Relaxed structures from a DFT study of interstitial O at the (110) twin boundary in MnP-type NiSi

They can include metastable forms and reference structures, such as a clean host or a free molecule. Learned potentials proposed many of the starting structures, and made any amorphous part.

A periodic cell (Ni72OSi72), relaxed in r2SCAN with the first 24 atoms held:
145
Lattice="5.5689 6.1081 0 -5.5689 6.1081 0 0 0 25.0817" pbc="T T T"
Ni -0.311 5.533 0.007
Ni -0.311 11.641 0.007
Si -0.963 3.313 0.412
Si -0.963 9.421 0.412
Si -1.763 7.01 0.972
Si 3.806 7.011 0.972
Ni 0.387 1.621 1.335
Ni -2.457 4.832 1.305
Ni 3.112 4.832 1.305
Ni 0.387 7.729 1.335
Si -4.619 5.471 1.932
Si 0.95 5.47 1.932
Si -1.834 2.417 23.15
Si -1.834 8.524 23.15
Ni -2.398 4.675 23.747
Ni 3.171 4.675 23.747
Ni 0.327 1.778 23.777
Ni 0.327 7.886 23.777
Si 1.022 3.957 24.109
Si 1.022 10.065 24.109
Si -3.747 6.367 24.67
Si 1.822 6.367 24.67
Ni -3.096 8.587 25.075
Ni 2.473 8.587 25.075
Si 1.891 3.083 2.238
Si 1.885 9.193 2.235
Ni -0.35 3.762 2.718
Ni -0.348 9.872 2.736
Ni -3.114 6.9 2.858
Ni 2.456 6.903 2.866
Si -0.908 1.539 3.269
Si -0.913 7.641 3.253
Si -1.847 5.172 3.636
Si 3.721 5.175 3.638
Ni 0.347 5.922 4.147
Ni -2.446 2.951 4.184
Ni -5.226 5.926 4.16
Ni -2.44 9.06 4.199
Si 0.95 3.667 4.628
Si 0.94 9.792 4.655
Si -3.714 7.347 5.074
Si 1.866 7.34 5.089
Ni -0.336 1.969 5.518
Ni -0.376 8.095 5.473
Ni -3.123 5.097 5.574
Ni 2.454 5.087 5.579
Si -0.913 5.806 6.061
Si 4.653 5.8 6.085
Si -1.84 3.376 6.433
Si -1.859 9.482 6.504
Ni 0.35 4.07 6.901
Ni -2.436 7.219 6.975
Ni 3.15 7.197 6.998
Ni 0.31 10.186 7.027
Si 0.881 8.015 7.305
Si 0.913 1.815 7.432
Si 1.874 5.434 7.859
Si -3.674 5.476 7.9
Ni -0.353 6.11 8.298
Ni 2.511 9.42 8.331
Ni 2.395 3.226 8.369
Ni 5.28 6.196 8.351
Si -0.873 3.953 8.891
Si -0.852 10.065 9.036
Ni 1.708 7.3 9.139
Si -2.1 7.426 9.197
Si 3.838 7.623 9.302
Ni 0.376 2.198 9.708
Ni 3.176 5.324 9.847
O -0.808 8.443 9.813
Ni -2.404 5.3 9.921
Si -4.638 6.011 10.332
Si 0.837 5.923 10.511
Si 1.794 9.596 10.547
Si 1.852 3.643 10.637
Ni -0.337 4.22 11.294
Ni -3.179 7.485 11.271
Ni 2.454 7.472 11.407
Ni -0.214 10.5 11.404
Si -1.001 2.087 11.63
Si -1.024 8.31 11.573
Si -1.788 5.842 12.165
Si 3.793 5.818 12.208
Ni -2.444 3.637 12.536
Ni 0.343 0.566 12.615
Ni 3.101 3.624 12.567
Ni 0.297 6.719 12.597
Si 0.992 8.934 12.887
Si 0.962 2.797 12.988
Si -3.793 5.192 13.528
Si 1.769 5.228 13.542
Ni -0.375 4.515 13.912
Ni -3.12 7.39 13.908
Ni 2.454 7.411 13.92
Ni -0.389 10.626 13.939
Si -0.971 6.759 14.51
Si 4.623 6.779 14.519
Si -1.878 3.053 14.8
Si -1.89 9.149 14.808
Ni 0.354 2.37 15.316
Ni 0.345 8.469 15.254
Ni -2.46 5.323 15.436
Ni 3.115 5.337 15.437
Si 0.912 4.596 15.846
Si 0.906 10.696 15.846
Si -3.714 7.063 16.216
Si 1.841 7.068 16.204
Ni -0.347 6.311 16.731
Ni 5.227 6.312 16.736
Ni 2.447 3.186 16.765
Ni 2.441 9.29 16.755
Si -0.941 2.458 17.219
Si -0.929 8.565 17.2
Si -1.858 4.889 17.655
Si 3.718 4.888 17.655
Ni 0.342 4.157 18.096
Ni 3.121 7.149 18.142
Ni 0.345 10.266 18.096
Ni -2.44 7.15 18.15
Si -4.638 6.429 18.638
Si 0.928 6.428 18.631
Si 1.86 2.757 19.023
Si 1.86 8.866 19.02
Ni -0.336 2.038 19.514
Ni -0.335 8.146 19.51
Ni -3.124 5.026 19.567
Ni 2.444 5.026 19.56
Si -0.928 4.295 20.003
Si -0.927 10.404 20.003
Si -1.838 6.726 20.443
Si 3.729 6.724 20.441
Ni -2.439 2.873 20.924
Ni -5.224 6.002 20.896
Ni 0.345 6.003 20.891
Ni -2.438 8.982 20.925
Si 0.935 2.119 21.455
Si 0.933 8.227 21.452
Si -3.692 4.59 21.816
Si 1.878 4.592 21.814
Ni -0.33 3.85 22.223
Ni -0.33 9.958 22.225
Ni -3.132 6.818 22.355
Ni 2.436 6.819 22.354
Si -0.897 6.138 22.847
Si 4.671 6.139 22.85

A periodic cell (Ni72OSi72), relaxed in r2SCAN with the first 24 atoms held:
145
Lattice="5.5689 6.1081 0 -5.5689 6.1081 0 0 0 25.0817" pbc="T T T"
Ni -0.311 5.533 0.007
Ni -0.311 11.641 0.007
Si -0.963 3.313 0.412
Si -0.963 9.421 0.412
Si -1.763 7.01 0.972
Si 3.806 7.011 0.972
Ni 0.387 1.621 1.335
Ni -2.457 4.832 1.305
Ni 3.112 4.832 1.305
Ni 0.387 7.729 1.335
Si -4.619 5.471 1.932
Si 0.95 5.47 1.932
Si -1.834 2.417 23.15
Si -1.834 8.524 23.15
Ni -2.398 4.675 23.747
Ni 3.171 4.675 23.747
Ni 0.327 1.778 23.777
Ni 0.327 7.886 23.777
Si 1.022 3.957 24.109
Si 1.022 10.065 24.109
Si -3.747 6.367 24.67
Si 1.822 6.367 24.67
Ni -3.096 8.587 25.075
Ni 2.473 8.587 25.075
Si 1.887 3.088 2.235
Si 1.89 9.195 2.234
Ni -0.349 3.769 2.724
Ni -0.345 9.876 2.724
Ni -3.114 6.915 2.856
Ni 2.456 6.912 2.854
Si -0.905 1.55 3.268
Si -0.909 7.657 3.262
Si -1.844 5.186 3.618
Si 3.734 5.189 3.612
Ni -5.214 5.947 4.148
Ni 0.352 5.947 4.143
Ni -2.434 2.964 4.191
Ni -2.434 9.074 4.19
Si 0.949 3.692 4.632
Si 0.956 9.8 4.628
Si -3.715 7.377 5.076
Si 1.856 7.373 5.071
Ni -0.337 2.005 5.521
Ni 2.461 5.122 5.538
Ni -0.334 8.106 5.512
Ni -3.114 5.122 5.557
Si -0.926 5.834 6.033
Si 4.659 5.847 6.05
Si -1.838 9.522 6.444
Si -1.857 3.412 6.457
Ni 0.343 4.121 6.925
Ni 0.368 10.244 6.909
Ni -2.425 7.261 6.967
Ni 3.144 7.253 6.965
Si 0.957 1.882 7.428
Si 0.934 7.995 7.417
Si 1.903 5.508 7.791
Si -3.692 5.551 7.862
Ni -0.35 6.284 8.257
Ni 5.288 6.29 8.291
Ni 2.466 3.289 8.369
Ni 2.432 9.389 8.366
Si -0.875 10.143 8.841
Si -0.953 4.035 8.874
Si 3.763 7.719 9.229
Si -1.881 7.641 9.261
Ni 0.356 2.3 9.68
Ni 3.296 5.509 9.682
Ni 0.32 8.432 9.704
Ni -2.442 5.448 9.796
Si 1.138 6.351 9.941
Si -4.685 6.11 10.291
Si 2.011 3.708 10.567
Si 1.854 9.858 10.637
O 0.93 5.003 10.88
Ni -3.191 7.564 11.233
Ni 2.43 7.609 11.189
Ni -0.337 10.445 11.239
Ni -0.672 4.156 11.293
Si -1.024 2.057 11.61
Si -1.02 8.243 11.591
Si 3.698 5.823 12.114
Si -1.852 5.849 12.192
Ni 0.287 0.518 12.573
Ni -2.557 3.573 12.612
Ni 3.062 3.598 12.569
Ni 0.271 6.77 12.741
Si 0.919 2.759 13.003
Si 0.919 8.928 12.994
Si -3.842 5.177 13.561
Si 1.759 5.204 13.57
Ni -0.399 4.487 13.906
Ni -3.147 7.354 13.877
Ni 2.454 7.383 13.873
Ni -0.435 10.593 13.917
Si 4.598 6.743 14.491
Si -1.012 6.72 14.55
Si -1.897 3.013 14.817
Si -1.936 9.124 14.812
Ni 0.332 2.337 15.316
Ni 0.306 8.428 15.285
Ni 3.096 5.308 15.444
Ni -2.496 5.293 15.451
Si 0.865 10.653 15.848
Si 0.888 4.564 15.851
Si -3.747 7.032 16.216
Si 1.826 7.04 16.194
Ni -0.37 6.28 16.749
Ni 5.199 6.281 16.728
Ni 2.417 3.151 16.778
Ni 2.415 9.255 16.765
Si -0.963 2.43 17.222
Si -0.963 8.539 17.215
Si -1.881 4.855 17.662
Si 3.695 4.859 17.657
Ni 0.32 4.132 18.1
Ni 3.101 7.118 18.142
Ni 0.322 10.241 18.102
Ni -2.468 7.119 18.151
Si -4.667 6.404 18.635
Si 0.909 6.405 18.638
Si 1.841 2.733 19.031
Si 1.846 8.844 19.024
Ni -0.353 2.021 19.517
Ni -0.351 8.126 19.513
Ni -3.143 5.009 19.568
Ni 2.429 5.008 19.563
Si -0.941 4.281 20.009
Si -0.941 10.389 20.008
Si -1.854 6.709 20.444
Si 3.712 6.71 20.441
Ni -2.451 2.86 20.928
Ni -5.237 5.99 20.896
Ni 0.334 5.99 20.897
Ni -2.449 8.968 20.927
Si 0.924 2.108 21.456
Si 0.923 8.216 21.454
Si -3.697 4.585 21.818
Si 1.874 4.586 21.816
Ni -0.333 3.845 22.226
Ni -0.334 9.953 22.226
Ni -3.138 6.814 22.358
Ni 2.431 6.815 22.358
Si -0.9 6.137 22.851
Si 4.669 6.137 22.851

A periodic cell (Ni72OSi72), relaxed in r2SCAN with the first 24 atoms held:
145
Lattice="5.5689 6.1081 0 -5.5689 6.1081 0 0 0 25.0817" pbc="T T T"
Ni -0.311 5.533 0.007
Ni -0.311 11.641 0.007
Si -0.963 3.313 0.412
Si -0.963 9.421 0.412
Si -1.763 7.01 0.972
Si 3.806 7.011 0.972
Ni 0.387 1.621 1.335
Ni -2.457 4.832 1.305
Ni 3.112 4.832 1.305
Ni 0.387 7.729 1.335
Si -4.619 5.471 1.932
Si 0.95 5.47 1.932
Si -1.834 2.417 23.15
Si -1.834 8.524 23.15
Ni -2.398 4.675 23.747
Ni 3.171 4.675 23.747
Ni 0.327 1.778 23.777
Ni 0.327 7.886 23.777
Si 1.022 3.957 24.109
Si 1.022 10.065 24.109
Si -3.747 6.367 24.67
Si 1.822 6.367 24.67
Ni -3.096 8.587 25.075
Ni 2.473 8.587 25.075
Si 1.882 3.092 2.227
Si 1.881 9.2 2.228
Ni -0.352 3.775 2.724
Ni -0.354 9.884 2.719
Ni -3.118 6.916 2.852
Ni 2.448 6.917 2.853
Si -0.917 1.555 3.255
Si -0.913 7.664 3.26
Si -1.846 5.194 3.615
Si 3.722 5.195 3.616
Ni -5.224 5.957 4.141
Ni -2.444 2.974 4.178
Ni 0.341 5.955 4.151
Ni -2.439 9.084 4.176
Si 0.952 3.706 4.626
Si 0.944 9.813 4.624
Si -3.716 7.387 5.062
Si 1.838 7.389 5.061
Ni -0.345 2.022 5.492
Ni -3.126 5.138 5.542
Ni -0.345 8.121 5.509
Ni 2.442 5.138 5.551
Si 4.633 5.864 6.03
Si -0.932 5.86 6.054
Si -1.859 3.431 6.425
Si -1.852 9.535 6.428
Ni 0.343 4.155 6.918
Ni 3.123 7.279 6.942
Ni 0.336 10.264 6.902
Ni -2.435 7.268 6.972
Si 0.954 1.901 7.375
Si 0.933 8.021 7.417
Si -3.756 5.593 7.829
Si 1.839 5.593 7.842
Ni 2.449 3.353 8.322
Ni -0.343 6.335 8.323
Ni 5.217 6.318 8.275
Ni 2.426 9.458 8.334
Si -0.991 4.137 8.788
Si -0.948 10.215 8.835
Si 3.683 7.705 9.172
Si -1.865 7.766 9.227
Ni 0.35 2.438 9.517
Ni 0.344 8.517 9.634
Ni 3.139 5.522 9.747
Ni -2.493 5.555 9.721
Si -4.688 6.233 10.246
Si 0.98 6.285 10.237
Si 1.81 3.826 10.58
Si 1.801 9.952 10.594
Ni -0.408 4.716 10.984
Ni -3.121 7.643 11.124
Ni -0.376 10.557 11.14
Si -1.115 2.642 11.213
Ni 2.474 7.678 11.182
Si -0.973 8.374 11.548
Si 3.663 5.868 12.114
Si -1.887 6 12.142
O -0.079 2.113 12.364
Ni 3.048 3.65 12.516
Ni -2.501 3.769 12.498
Ni 0.307 6.735 12.532
Ni -5.267 6.407 12.598
Si 1.029 8.883 12.991
Si 1.073 2.857 13.298
Si 1.719 5.225 13.513
Si -3.803 5.151 13.602
Ni 2.51 7.343 13.839
Ni -3.117 7.321 13.899
Ni -0.384 10.51 13.902
Ni -0.398 4.55 14.004
Si 4.644 6.672 14.533
Si -0.95 6.757 14.49
Si -1.883 3.006 14.774
Si -1.882 9.096 14.803
Ni 0.367 8.431 15.306
Ni 0.34 2.308 15.393
Ni 3.106 5.264 15.415
Ni -2.459 5.295 15.46
Si 0.928 4.559 15.87
Si 0.892 10.653 15.866
Si -3.724 7.004 16.244
Si 1.878 7.022 16.191
Ni -0.341 6.266 16.722
Ni 2.449 3.135 16.775
Ni 5.215 6.264 16.763
Ni 2.44 9.245 16.762
Si -0.969 2.425 17.247
Si -0.936 8.523 17.22
Si -1.86 4.849 17.665
Si 3.699 4.852 17.659
Ni 0.341 4.122 18.107
Ni 0.335 10.231 18.107
Ni -2.443 7.109 18.157
Ni 3.112 7.112 18.165
Si 0.919 6.396 18.632
Si -4.647 6.394 18.657
Si 1.86 2.723 19.032
Si 1.856 8.84 19.027
Ni -0.34 2.011 19.526
Ni -0.338 8.119 19.514
Ni -3.125 5 19.576
Ni 2.439 4.999 19.568
Si -0.928 4.272 20.01
Si -0.93 10.381 20.011
Si -1.842 6.704 20.448
Si 3.724 6.699 20.451
Ni -2.441 2.852 20.929
Ni -5.227 5.982 20.906
Ni 0.343 5.985 20.895
Ni -2.441 8.962 20.932
Si 0.932 2.103 21.462
Si 0.929 8.212 21.456
Si -3.688 4.577 21.82
Si 1.88 4.581 21.818
Ni -0.328 3.841 22.226
Ni -0.328 9.948 22.229
Ni -3.131 6.809 22.361
Ni 2.436 6.811 22.361
Si -0.893 6.134 22.852
Si 4.672 6.135 22.854

A periodic cell (Ni72OSi72), relaxed in r2SCAN with the first 24 atoms held:
145
Lattice="5.5689 6.1081 0 -5.5689 6.1081 0 0 0 25.0817" pbc="T T T"
Ni -0.311 5.533 0.007
Ni -0.311 11.641 0.007
Si -0.963 3.313 0.412
Si -0.963 9.421 0.412
Si -1.763 7.01 0.972
Si 3.806 7.011 0.972
Ni 0.387 1.621 1.335
Ni -2.457 4.832 1.305
Ni 3.112 4.832 1.305
Ni 0.387 7.729 1.335
Si -4.619 5.471 1.932
Si 0.95 5.47 1.932
Si -1.834 2.417 23.15
Si -1.834 8.524 23.15
Ni -2.398 4.675 23.747
Ni 3.171 4.675 23.747
Ni 0.327 1.778 23.777
Ni 0.327 7.886 23.777
Si 1.022 3.957 24.109
Si 1.022 10.065 24.109
Si -3.747 6.367 24.67
Si 1.822 6.367 24.67
Ni -3.096 8.587 25.075
Ni 2.473 8.587 25.075
Si 1.884 3.085 2.228
Si 1.887 9.192 2.231
Ni -0.354 3.763 2.72
Ni -0.349 9.868 2.72
Ni -3.117 6.904 2.854
Ni 2.452 6.903 2.851
Si -0.91 1.538 3.264
Si -0.911 7.644 3.261
Si -1.861 5.167 3.62
Si 3.717 5.169 3.612
Ni -5.227 5.926 4.145
Ni 0.336 5.919 4.145
Ni -2.448 2.943 4.188
Ni -2.447 9.052 4.18
Si 0.937 3.662 4.627
Si 0.934 9.776 4.636
Si -3.721 7.346 5.074
Si 1.841 7.345 5.056
Ni -0.346 1.968 5.515
Ni 2.441 5.087 5.542
Ni -0.352 8.079 5.509
Ni -3.134 5.085 5.558
Si -0.949 5.805 6.034
Si 4.643 5.791 6.038
Si -1.876 9.476 6.439
Si -1.872 3.369 6.455
Ni 0.321 4.089 6.906
Ni 3.13 7.205 6.941
Ni 0.333 10.186 6.936
Ni -2.454 7.208 6.977
Si 0.927 1.844 7.429
Si 0.935 7.937 7.406
Si 1.814 5.517 7.81
Si -3.72 5.493 7.855
Ni -0.375 6.239 8.268
Ni 5.244 6.218 8.286
Ni 2.42 3.272 8.355
Ni 2.44 9.348 8.376
Si -0.962 10.121 8.85
Si -0.913 4.027 8.889
Si 3.784 7.659 9.133
Si -1.898 7.65 9.225
Ni 0.291 8.412 9.6
Ni 0.353 2.286 9.675
Ni 3.097 5.424 9.717
Ni -2.444 5.427 9.767
Si 0.844 6.099 10.195
Si -4.679 6.104 10.279
Si 1.864 3.721 10.621
Si 1.803 9.862 10.61
Ni 2.396 7.682 10.819
Ni -0.318 4.327 11.236
Ni -3.153 7.522 11.185
Ni -0.343 10.446 11.204
Si -1.085 2.175 11.534
Si -0.963 8.244 11.516
Si 3.743 5.864 11.884
Si -1.841 5.825 12.114
Ni 0.262 6.667 12.442
Ni 0.223 0.599 12.545
Ni 3.119 3.473 12.536
Ni -2.531 3.63 12.55
O 2.338 6.292 12.813
Si 0.929 2.796 12.895
Si 0.897 8.951 13.082
Si -3.832 5.266 13.518
Si 1.901 4.923 13.693
Ni -0.308 4.592 13.893
Ni -3.1 7.416 13.859
Ni -0.437 10.689 13.904
Ni 2.487 7.73 14.259
Si -0.889 6.812 14.462
Si 4.639 6.864 14.551
Si -1.882 9.186 14.823
Si -1.775 3.213 14.857
Ni 0.404 2.471 15.325
Ni -2.447 5.425 15.415
Ni 0.311 8.551 15.374
Ni 3.149 5.392 15.518
Si 0.902 10.78 15.836
Si 0.912 4.697 15.905
Si -3.713 7.131 16.214
Si 1.818 7.107 16.312
Ni 2.446 3.242 16.786
Ni -0.363 6.382 16.762
Ni 5.24 6.371 16.767
Ni 2.445 9.355 16.759
Si -0.925 2.511 17.24
Si -0.962 8.629 17.262
Si -1.862 4.94 17.651
Si 3.729 4.941 17.7
Ni 0.343 4.208 18.132
Ni 0.351 10.307 18.112
Ni -2.447 7.192 18.165
Ni 3.138 7.204 18.195
Si -4.63 6.468 18.654
Si 0.931 6.473 18.665
Si 1.857 2.797 19.038
Si 1.856 8.908 19.029
Ni -0.333 2.072 19.536
Ni -0.337 8.181 19.54
Ni -3.126 5.053 19.57
Ni 2.442 5.061 19.592
Si -0.941 4.326 20.014
Si -0.93 10.432 20.018
Si -1.841 6.749 20.452
Si 3.742 6.747 20.467
Ni -2.439 2.891 20.929
Ni -5.219 6.02 20.904
Ni 0.343 6.02 20.908
Ni -2.436 9.001 20.938
Si 0.942 2.135 21.465
Si 0.941 8.242 21.469
Si -3.693 4.603 21.82
Si 1.871 4.602 21.827
Ni -0.335 3.857 22.226
Ni -0.331 9.966 22.232
Ni -3.136 6.825 22.362
Ni 2.433 6.825 22.363
Si -0.902 6.142 22.855
Si 4.67 6.143 22.856

A periodic cell (Ni72OSi72), relaxed in r2SCAN with the first 24 atoms held:
145
Lattice="5.5689 6.1081 0 -5.5689 6.1081 0 0 0 25.0817" pbc="T T T"
Ni -0.311 5.533 0.007
Ni -0.311 11.641 0.007
Si -0.963 3.313 0.412
Si -0.963 9.421 0.412
Si -1.763 7.01 0.972
Si 3.806 7.011 0.972
Ni 0.387 1.621 1.335
Ni -2.457 4.832 1.305
Ni 3.112 4.832 1.305
Ni 0.387 7.729 1.335
Si -4.619 5.471 1.932
Si 0.95 5.47 1.932
Si -1.834 2.417 23.15
Si -1.834 8.524 23.15
Ni -2.398 4.675 23.747
Ni 3.171 4.675 23.747
Ni 0.327 1.778 23.777
Ni 0.327 7.886 23.777
Si 1.022 3.957 24.109
Si 1.022 10.065 24.109
Si -3.747 6.367 24.67
Si 1.822 6.367 24.67
Ni -3.096 8.587 25.075
Ni 2.473 8.587 25.075
Si 1.89 3.084 2.235
Si 1.89 9.19 2.238
Ni -0.342 3.758 2.731
Ni -0.335 9.863 2.739
Ni -3.109 6.901 2.847
Ni 2.46 6.9 2.866
Si -0.903 1.532 3.268
Si -0.898 7.639 3.272
Si -1.845 5.172 3.627
Si 3.728 5.167 3.613
Ni -2.433 2.95 4.187
Ni -5.218 5.92 4.154
Ni 0.358 5.925 4.156
Ni -2.43 9.051 4.184
Si 0.952 3.668 4.648
Si 0.95 9.783 4.671
Si -3.708 7.342 5.059
Si 1.868 7.351 5.088
Ni -0.338 1.969 5.516
Ni 2.467 5.093 5.532
Ni -0.321 8.08 5.525
Ni -3.107 5.087 5.582
Si -0.913 5.812 6.048
Si 4.673 5.785 6.072
Si -1.838 3.366 6.443
Si -1.823 9.499 6.436
Ni -2.421 7.23 6.941
Ni 0.358 4.116 6.953
Ni 3.117 7.159 7.008
Ni 0.339 10.168 7.019
Si 0.958 1.854 7.406
Si 0.958 7.916 7.443
Si 1.898 5.447 7.932
Si -3.694 5.552 7.853
Ni 5.293 6.278 8.238
Ni 2.496 3.194 8.297
Ni -0.387 6.272 8.292
Ni 2.434 9.439 8.328
Si -0.9 4.029 8.905
Si -1.036 10.283 9.019
Si 3.699 7.796 9.113
Si -1.866 7.676 9.239
Ni 0.329 8.465 9.605
Ni 0.376 2.324 9.699
O 1.951 5.408 9.743
Ni -2.392 5.447 9.801
Si -4.539 6.064 10.297
Si 0.603 6.29 10.384
Si 1.927 3.775 10.491
Ni 4.438 6.3 10.467
Si 1.901 9.814 10.614
Ni -3.132 7.562 11.207
Ni -0.332 4.323 11.288
Ni 2.338 7.687 11.313
Ni -0.225 10.357 11.37
Si -1.049 2.161 11.609
Si -1.012 8.28 11.564
Si -1.842 5.857 12.172
Si 3.724 5.812 12.446
Ni 3.034 3.627 12.506
Ni 0.349 0.599 12.579
Ni -2.451 3.656 12.603
Ni 0.284 6.681 12.588
Si 0.919 2.795 12.979
Si 0.971 8.916 12.965
Si -3.813 5.214 13.543
Si 1.685 5.185 13.522
Ni -0.413 4.504 13.933
Ni -3.116 7.412 13.864
Ni 2.463 7.382 13.884
Ni -0.396 10.612 13.925
Si -0.968 6.771 14.505
Si 4.647 6.789 14.514
Si -1.903 3.044 14.83
Si -1.9 9.148 14.799
Ni 0.342 2.377 15.325
Ni 0.341 8.473 15.294
Ni -2.464 5.341 15.442
Ni 3.105 5.333 15.399
Si 0.901 4.601 15.848
Si 0.906 10.702 15.846
Si -3.721 7.072 16.206
Si 1.849 7.065 16.202
Ni -0.35 6.321 16.732
Ni 5.218 6.315 16.726
Ni 2.435 3.187 16.759
Ni 2.432 9.292 16.776
Si -0.95 2.465 17.236
Si -0.947 8.576 17.214
Si 3.703 4.898 17.641
Si -1.86 4.896 17.657
Ni 0.338 4.165 18.101
Ni -2.45 7.153 18.146
Ni 0.335 10.274 18.096
Ni 3.116 7.151 18.15
Si -4.649 6.436 18.633
Si 0.924 6.434 18.632
Si 1.854 2.761 19.023
Si 1.851 8.871 19.029
Ni -0.341 2.044 19.523
Ni -0.342 8.15 19.511
Ni -3.132 5.034 19.564
Ni 2.439 5.03 19.56
Si -0.935 4.3 20.007
Si -0.934 10.408 20.001
Si -1.842 6.729 20.442
Si 3.724 6.728 20.443
Ni -2.443 2.878 20.929
Ni -5.228 6.005 20.892
Ni 0.342 6.004 20.892
Ni -2.441 8.984 20.924
Si 0.934 2.122 21.458
Si 0.93 8.229 21.454
Si -3.696 4.594 21.817
Si 1.876 4.594 21.814
Ni -0.332 3.852 22.224
Ni -0.334 9.961 22.224
Ni -3.134 6.819 22.353
Ni 2.433 6.82 22.355
Si -0.898 6.139 22.849
Si 4.67 6.139 22.848

A periodic cell (Ni72OSi72), relaxed in r2SCAN with the first 24 atoms held:
145
Lattice="5.5689 6.1081 0 -5.5689 6.1081 0 0 0 25.0817" pbc="T T T"
Ni -0.311 5.533 0.007
Ni -0.311 11.641 0.007
Si -0.963 3.313 0.412
Si -0.963 9.421 0.412
Si -1.763 7.01 0.972
Si 3.806 7.011 0.972
Ni 0.387 1.621 1.335
Ni -2.457 4.832 1.305
Ni 3.112 4.832 1.305
Ni 0.387 7.729 1.335
Si -4.619 5.471 1.932
Si 0.95 5.47 1.932
Si -1.834 2.417 23.15
Si -1.834 8.524 23.15
Ni -2.398 4.675 23.747
Ni 3.171 4.675 23.747
Ni 0.327 1.778 23.777
Ni 0.327 7.886 23.777
Si 1.022 3.957 24.109
Si 1.022 10.065 24.109
Si -3.747 6.367 24.67
Si 1.822 6.367 24.67
Ni -3.096 8.587 25.075
Ni 2.473 8.587 25.075
Si 1.882 3.09 2.229
Si 1.885 9.198 2.225
Ni -0.35 3.77 2.72
Ni -0.356 9.884 2.709
Ni -3.117 6.916 2.863
Ni 2.453 6.918 2.858
Si -0.909 1.556 3.267
Si -0.911 7.666 3.26
Si -1.832 5.196 3.611
Si 3.726 5.196 3.607
Ni 0.348 5.96 4.147
Ni -2.435 2.973 4.176
Ni -5.221 5.96 4.15
Ni -2.443 9.086 4.175
Si 0.938 3.709 4.635
Si 0.962 9.806 4.593
Si -3.714 7.393 5.079
Si 1.845 7.397 5.075
Ni -0.342 2.029 5.521
Ni -3.112 5.141 5.522
Ni 2.432 5.148 5.534
Ni -0.341 8.132 5.505
Si -0.931 5.865 6.046
Si 4.615 5.877 6.025
Si -1.878 3.424 6.448
Si -1.856 9.571 6.405
Ni 0.361 10.283 6.84
Ni 0.325 4.153 6.94
Ni -2.4 7.305 6.976
Ni 3.1 7.262 6.987
Si 1.001 1.97 7.407
Si 0.91 7.985 7.431
Si -3.687 5.591 7.798
Si 1.831 5.562 7.848
Ni -0.252 0.353 8.137
Ni -0.364 6.25 8.323
Ni 2.505 3.34 8.392
Ni 2.391 9.44 8.35
Si -0.835 9.893 8.704
Si -0.948 4.043 8.906
Si 3.626 7.721 9.222
Si -1.897 7.639 9.302
Ni 0.297 2.27 9.686
Ni 0.349 8.299 9.708
O -0.633 11.231 9.724
Ni -2.521 5.412 9.798
Ni 2.944 5.471 9.819
Si 0.826 6.043 10.318
Si -4.73 6.069 10.309
Si 1.844 3.658 10.643
Si 1.893 9.712 10.636
Ni -3.173 7.511 11.226
Ni 2.402 7.483 11.235
Ni -0.343 4.267 11.257
Si -1.035 2.078 11.564
Si -1.006 8.216 11.601
Ni -0.086 10.286 11.662
Si -1.848 5.788 12.15
Si 3.713 5.802 12.266
Ni 0.292 0.514 12.547
Ni -2.471 3.552 12.582
Ni 3.091 3.588 12.587
Ni 0.287 6.6 12.569
Si 0.945 2.728 12.976
Si 0.955 8.801 13.06
Si -3.844 5.134 13.509
Si 1.722 5.129 13.568
Ni -0.405 4.425 13.904
Ni -3.122 7.319 13.852
Ni 2.463 7.301 13.87
Ni -0.42 10.579 14.04
Si -0.956 6.699 14.494
Si 4.622 6.719 14.52
Si -1.901 2.972 14.818
Si -1.918 9.071 14.823
Ni 0.343 2.309 15.312
Ni 0.335 8.401 15.33
Ni -2.463 5.269 15.415
Ni 3.092 5.277 15.444
Si 0.884 4.535 15.854
Si 0.925 10.646 15.866
Si -3.712 7.009 16.199
Si 1.844 7.005 16.219
Ni -0.358 6.265 16.736
Ni 5.218 6.256 16.737
Ni 2.426 3.127 16.775
Ni 2.439 9.233 16.775
Si -0.944 2.41 17.227
Si -0.955 8.522 17.236
Si -1.871 4.849 17.65
Si 3.7 4.84 17.659
Ni 0.331 4.12 18.102
Ni 0.335 10.224 18.105
Ni -2.457 7.105 18.158
Ni 3.115 7.102 18.154
Si -4.651 6.392 18.636
Si 0.915 6.392 18.64
Si 1.853 2.725 19.031
Si 1.855 8.828 19.032
Ni -0.342 2.008 19.515
Ni -0.343 8.117 19.523
Ni -3.131 4.996 19.566
Ni 2.438 4.998 19.57
Si -0.932 4.271 20.008
Si -0.931 10.38 20.01
Si -1.849 6.7 20.448
Si 3.721 6.701 20.447
Ni -2.444 2.853 20.93
Ni -5.229 5.984 20.896
Ni 0.339 5.983 20.899
Ni -2.444 8.961 20.93
Si 0.927 2.103 21.457
Si 0.929 8.211 21.46
Si -3.69 4.58 21.817
Si 1.878 4.579 21.818
Ni -0.33 3.841 22.226
Ni -0.33 9.949 22.227
Ni -3.134 6.81 22.361
Ni 2.436 6.81 22.361
Si -0.896 6.134 22.852
Si 4.674 6.135 22.851
